Relaxed surfaces of LaAlO3 (R-3c)

Miller indices refer to the conventional cell with roughly a = 5.4 Å, c = 13.1 Å. A slab's termination, or an adsorbate's site, needn't be the most stable one. Unless it was free, the lattice is the bulk crystal's, which may come from another functional.

A (02-27) slab (16 Al, 16 La and 48 O atoms), relaxed in r2SCAN with the first 30 atoms held:
80
Lattice="5.3682 0 0 2.6841 13.9306 0 0 0 27.2208" pbc="T T F"
O 2.525 5.126 11.466
La 5.368 5.126 11.466
O 4.106 11.985 11.552
Al 5.368 13.381 11.831
O 3.947 0.846 12.109
La 2.684 7.704 12.195
O 5.527 7.704 12.195
O 1.262 0.631 12.282
Al 5.368 2.028 12.56
O 4.106 3.424 12.838
O 2.525 10.282 12.924
La 5.368 10.282 12.924
O 1.422 3.209 13.011
Al 2.684 4.605 13.289
O 3.947 6.001 13.567
O 1.262 5.787 13.74
La 2.684 12.859 13.654
O 5.527 12.859 13.654
Al 5.368 7.183 14.018
O 4.106 8.579 14.296
La 2.684 1.506 14.383
O 5.209 1.506 14.383
O 6.79 8.364 14.469
Al 2.684 9.76 14.747
O 3.947 11.157 15.026
O 2.843 4.084 15.112
La 5.368 4.084 15.112
O 6.631 10.942 15.199
Al 5.368 12.338 15.477
O 4.106 13.734 15.755
O 5.58 13.064 7.652
O 2.895 6.494 7.822
La 5.265 6.228 8.03
Al 2.681 0.691 8.359
O 5.224 8.671 8.446
O 1.288 1.745 8.493
O 4.08 1.692 8.744
La 2.732 8.727 8.715
Al 5.395 2.968 9.019
O 1.22 4.449 9.086
O 2.886 11.319 9.218
La 5.346 11.443 9.186
O 4.059 4.334 9.252
Al 2.66 5.599 9.517
O 1.367 6.987 9.91
O 5.17 13.907 10.046
O 4.078 6.862 10.095
La 2.685 13.899 10.052
Al 5.382 8.249 10.392
O 6.68 9.58 10.596
La 2.698 2.618 10.78
O 5.533 2.575 10.775
O 3.963 9.404 10.784
Al 2.696 10.82 11.079
O 6.773 12.193 11.314
O 5.235 6.619 15.796
O 6.794 13.514 15.924
La 2.673 6.598 15.983
Al 5.379 0.967 16.217
O 1.275 2.392 16.405
O 2.83 9.288 16.526
O 4.005 2.214 16.627
La 5.37 9.174 16.611
Al 2.712 3.55 17.052
O 1.315 4.866 17.318
La 2.682 11.762 17.295
O 5.183 11.787 17.256
O 4.154 4.746 17.462
Al 5.351 6.239 17.575
O 6.705 7.5 17.875
O 4.01 7.438 17.983
La 2.704 0.366 18.148
O 0.162 0.546 18.072
Al 2.717 8.752 18.277
La 5.491 2.966 18.537
O 6.768 10.076 18.597
O 2.456 2.717 18.741
O 3.961 10.05 18.806
Al 5.369 11.086 18.975
O 5.597 12.644 19.661
